Relaxed crystal structures

Na3Sc3Zr2Se10 (C2/m), relaxed in r2SCAN+rVV10:
{"group": "C2/m", "cell": {"a": 20.791, "b": 3.871, "c": 11.284, "beta": 100.3}, "sites": [["Sc", "2a", 0, 0, 0], ["Sc", "4i", 0.4048, 0, 0.1961], ["Zr", "4i", 0.7995, 0, 0.3934], ["Na", "2c", 0, 0, 0.5], ["Na", "4i", 0.8062, 0, 0.8964], ["Se", "4i", 0.9919, 0, 0.2374], ["Se", "4i", 0.3904, 0, 0.4385], ["Se", "4i", 0.7931, 0, 0.6334], ["Se", "4i", 0.1952, 0, 0.8376], ["Se", "4i", 0.592, 0, 0.0369]]}

Rb2ZrSe6 (P3), relaxed in r2SCAN+rVV10:
{"group": "P3", "cell": {"a": 8.788, "c": 3.867}, "sites": [["Zr", "1a", 0, 0, 0], ["Rb", "1b", "1/3", "2/3", 0.7508], ["Rb", "1c", "2/3", "1/3", 0.7606], ["Se", "3d", 0.3309, 0.3341, 0.2257], ["Se", "3d", 0.0526, 0.2507, 0.4722]]}

NaCa3ZrSe5 (P-1), relaxed in r2SCAN+rVV10:
{"group": "P-1", "cell": {"a": 10.283, "b": 4.068, "c": 12.203, "alpha": 90.39, "beta": 106.3, "gamma": 89.85}, "sites": [["Zr", "2i", 0.0426, 0.2311, 0.1326], ["Na", "2i", 0.3678, 0.7504, 0.0498], ["Ca", "2i", 0.1497, 0.7491, 0.4496], ["Ca", "2i", 0.4463, 0.2471, 0.3418], ["Ca", "2i", 0.7418, 0.7482, 0.2465], ["Se", "2i", 0.1389, 0.2646, 0.9494], ["Se", "2i", 0.2262, 0.7421, 0.2347], ["Se", "2i", 0.9549, 0.2477, 0.3389], ["Se", "2i", 0.5537, 0.2483, 0.1553], ["Se", "2i", 0.3513, 0.2505, 0.5459]]}

Na5Sc3Zr2Se10 (C2/m), no spin, relaxed in r2SCAN+rVV10:
{"group": "C2/m", "cell": {"a": 20.893, "b": 3.865, "c": 11.317, "beta": 100.9}, "sites": [["Na", "2a", 0, 0, 0], ["Na", "4i", 0.1988, 0, 0.5942], ["Na", "4i", 0.4049, 0, 0.205], ["Sc", "2c", 0, 0, 0.5], ["Sc", "4i", 0.3975, 0, 0.7029], ["Zr", "4i", 0.2043, 0, 0.0931], ["Se", "4i", 0.0098, 0, 0.2627], ["Se", "4i", 0.1947, 0, 0.3345], ["Se", "4i", 0.2027, 0, 0.8545], ["Se", "4i", 0.3915, 0, 0.9405], ["Se", "4i", 0.4076, 0, 0.4649]]}

Na3Sc3Zr2Se10 (Cm), relaxed in r2SCAN+rVV10:
{"group": "Cm", "cell": {"a": 20.822, "b": 3.859, "c": 11.501, "beta": 98.34}, "sites": [["Sc", "2a", 0, 0, 0], ["Sc", "2a", 0.5922, 0, 0.7917], ["Sc", "2a", 0.3981, 0, 0.1802], ["Zr", "2a", 0.1927, 0, 0.5908], ["Zr", "2a", 0.8008, 0, 0.388], ["Na", "2a", 0.728, 0, 0.0291], ["Na", "2a", 0.8683, 0, 0.7588], ["Na", "2a", 0.5299, 0, 0.4225], ["Se", "2a", 0.1233, 0, 0.9505], ["Se", "2a", 0.7224, 0, 0.7529], ["Se", "2a", 0.3223, 0, 0.5556], ["Se", "2a", 0.9212, 0, 0.3552], ["Se", "2a", 0.5223, 0, 0.1617], ["Se", "2a", 0.87, 0, 0.0226], ["Se", "2a", 0.2699, 0, 0.2285], ["Se", "2a", 0.6733, 0, 0.4245], ["Se", "2a", 0.0702, 0, 0.6197], ["Se", "2a", 0.4722, 0, 0.8308]]}

Ba3ZrSe5 (P63/mcm), relaxed in r2SCAN+rVV10:
{"group": "P6_3/mcm", "cell": {"a": 9.451, "c": 6.619}, "sites": [["Zr", "2b", 0, 0, 0], ["Ba", "6g", 0.6031, 0, 0.25], ["Se", "6g", 0.2322, 0, 0.25], ["Se", "4d", "1/3", "2/3", 0]]}
